Relaxed structures: P4/nmm SrHBr(001) on F-43m InP(110)

4 cells of SrHBr(001) on 3 of InP(110), with [110] along [001]; the film is strained by +4.8% and −1.2% in the plane and −1.8% along its normal. The learned potential PET-MAD placed the film on the substrate, for up to three pairs of terminations. DFT then relaxed up to 6 Å on each side of the interface, with the rest of the substrate held and the rest of the film rigid, and the same atoms of each slab alone.

The interface (24 Br, 24 H, 33 In, 33 P and 24 Sr atoms), relaxed in r2SCAN+rVV10:
138
Lattice="0 5.886 0 -12.4861 0 0 0 0 57.6" pbc="T T F"
P -10.407 4.235 7.072
P -6.245 4.235 7.072
P -2.083 4.235 7.072
In -8.327 5.468 7.733
In -4.165 5.468 7.733
In -0.003 5.468 7.733
In -10.403 2.93 9.293
In -6.24 2.93 9.293
In -2.079 2.93 9.293
P -12.484 1.466 9.393
P -8.322 1.466 9.393
P -4.16 1.466 9.393
P -10.404 4.383 11.427
P -6.242 4.383 11.427
P -2.08 4.383 11.427
In -12.484 5.865 11.487
In -8.322 5.865 11.487
In -4.16 5.865 11.487
P -8.324 1.472 13.533
P -4.162 1.472 13.533
P 0 1.472 13.533
In -10.405 2.943 13.533
In -6.243 2.943 13.533
In -2.081 2.943 13.533
In -8.324 0 15.614
In -4.162 0 15.614
In 0 0 15.614
P -10.405 4.415 15.614
P -6.243 4.415 15.614
P -2.081 4.415 15.614
P -8.324 1.472 17.695
P -4.162 1.472 17.695
P 0 1.472 17.695
In -10.405 2.943 17.695
In -6.243 2.943 17.695
In -2.081 2.943 17.695
In -8.324 0 19.776
In -4.162 0 19.776
In 0 0 19.776
P -10.405 4.415 19.776
P -6.243 4.415 19.776
P -2.081 4.415 19.776
P -8.324 1.472 21.857
P -4.162 1.472 21.857
P 0 1.472 21.857
In -10.405 2.943 21.857
In -6.243 2.943 21.857
In -2.081 2.943 21.857
P -6.247 4.402 23.943
P -2.076 4.399 23.948
In -12.478 5.871 23.916
In -8.334 5.871 23.915
In -4.161 5.875 23.919
P -10.406 4.375 23.98
P -8.316 1.467 26.014
P -4.163 1.507 25.988
P -0.009 1.459 26.021
In -10.407 2.919 26.123
In -6.242 2.972 26.077
In -2.081 2.966 26.084
In -12.482 5.459 27.697
In -8.332 5.47 27.69
In -4.161 5.578 27.723
P -2.114 4.249 28.29
P -6.216 4.257 28.278
P -10.402 4.203 28.352
Br -4.077 0.708 31.001
Br -10.278 0.733 31.224
Br -0.843 3.623 31.444
Br -7.246 3.621 31.48
Sr -10.29 3.649 32.45
Sr -4.049 3.642 32.386
Sr -7.197 0.695 32.531
Sr -0.893 0.696 32.518
H -2.53 2.146 33.75
H -2.528 5.134 33.748
H -11.829 2.15 33.817
H -8.757 2.149 33.825
H -5.559 2.146 33.761
H -11.829 5.136 33.81
H -8.757 5.136 33.817
H -5.561 5.133 33.758
Sr -10.291 0.701 35.131
Sr -4.046 0.698 35.125
Sr -7.169 3.64 35.055
Sr -0.926 3.64 35.057
Br -7.169 0.698 36.238
Br -0.926 0.698 36.238
Br -10.29 3.641 36.238
Br -4.047 3.641 36.238
Br -10.287 0.699 38.405
Br -4.044 0.699 38.405
Br -7.166 3.642 38.405
Br -0.923 3.642 38.405
Sr -7.168 0.698 39.544
Sr -0.925 0.698 39.544
Sr -10.29 3.641 39.544
Sr -4.046 3.641 39.544
H -11.85 2.169 40.877
H -8.732 2.169 40.879
H -5.606 2.169 40.877
H -2.489 2.169 40.879
H -11.853 5.112 40.879
H -8.728 5.112 40.877
H -5.61 5.112 40.879
H -2.485 5.112 40.877
Sr -10.291 0.698 42.212
Sr -4.048 0.698 42.212
Sr -7.169 3.641 42.212
Sr -0.926 3.641 42.212
Br -7.169 0.698 43.35
Br -0.926 0.698 43.35
Br -10.29 3.641 43.35
Br -4.047 3.641 43.35
Br -10.287 0.699 45.517
Br -4.044 0.699 45.517
Br -7.166 3.642 45.517
Br -0.923 3.642 45.517
Sr -7.181 0.7 46.671
Sr -0.938 0.7 46.671
Sr -10.303 3.643 46.671
Sr -4.059 3.643 46.671
H -11.859 2.168 47.989
H -8.735 2.173 47.988
H -5.616 2.168 47.989
H -2.492 2.173 47.988
H -11.857 5.116 47.988
H -8.738 5.111 47.989
H -5.614 5.116 47.988
H -2.495 5.111 47.989
Sr -10.294 0.7 49.29
Sr -4.051 0.7 49.29
Sr -7.173 3.643 49.29
Sr -0.93 3.643 49.29
Br -7.172 0.702 50.54
Br -0.929 0.702 50.54
Br -10.293 3.645 50.54
Br -4.05 3.645 50.54

The strained slab of P4/nmm SrHBr(001) alone (24 Br, 24 H and 24 Sr atoms), relaxed in r2SCAN+rVV10:
72
Lattice="0 5.886 0 -12.4861 0 0 0 0 33.6" pbc="T T F"
Br -10.289 0.706 7.15
Br -7.173 3.65 7.147
Br -0.918 3.651 7.145
Br -4.045 0.706 7.15
Sr -7.174 0.707 8.393
Sr -0.922 0.707 8.391
Sr -10.292 3.65 8.392
Sr -4.047 3.65 8.395
H -11.853 2.174 9.694
H -8.73 2.175 9.693
H -5.612 2.176 9.692
H -2.486 2.177 9.692
H -11.852 5.12 9.693
H -8.732 5.119 9.693
H -5.61 5.117 9.692
H -2.487 5.116 9.691
Sr -10.291 0.703 11.006
Sr -4.048 0.704 11.001
Sr -7.17 3.647 10.999
Sr -0.926 3.648 11.001
Br -7.166 0.702 12.153
Br -0.923 0.702 12.153
Br -10.287 3.645 12.153
Br -4.044 3.645 12.153
Br -10.284 0.703 14.32
Br -4.041 0.703 14.32
Br -7.163 3.646 14.32
Br -0.919 3.646 14.32
Sr -7.165 0.702 15.459
Sr -0.922 0.702 15.459
Sr -10.287 3.645 15.459
Sr -4.043 3.645 15.459
H -11.847 2.173 16.792
H -8.729 2.172 16.794
H -5.603 2.173 16.792
H -2.486 2.172 16.794
H -11.85 5.115 16.794
H -8.725 5.116 16.792
H -5.607 5.115 16.794
H -2.482 5.116 16.792
Sr -10.288 0.701 18.127
Sr -4.045 0.701 18.127
Sr -7.166 3.644 18.127
Sr -0.923 3.644 18.127
Br -7.166 0.702 19.265
Br -0.923 0.702 19.265
Br -10.287 3.645 19.265
Br -4.044 3.645 19.265
Br -10.284 0.703 21.432
Br -4.041 0.703 21.432
Br -7.163 3.646 21.432
Br -0.919 3.646 21.432
Sr -7.178 0.703 22.586
Sr -0.935 0.703 22.586
Sr -10.299 3.646 22.586
Sr -4.056 3.646 22.586
H -11.856 2.171 23.904
H -8.732 2.176 23.903
H -5.613 2.171 23.904
H -2.489 2.176 23.903
H -11.854 5.119 23.903
H -8.735 5.114 23.904
H -5.611 5.119 23.903
H -2.491 5.114 23.904
Sr -10.291 0.703 25.205
Sr -4.048 0.703 25.205
Sr -7.17 3.646 25.205
Sr -0.927 3.646 25.205
Br -7.169 0.705 26.455
Br -0.926 0.705 26.455
Br -10.29 3.648 26.455
Br -4.047 3.648 26.455
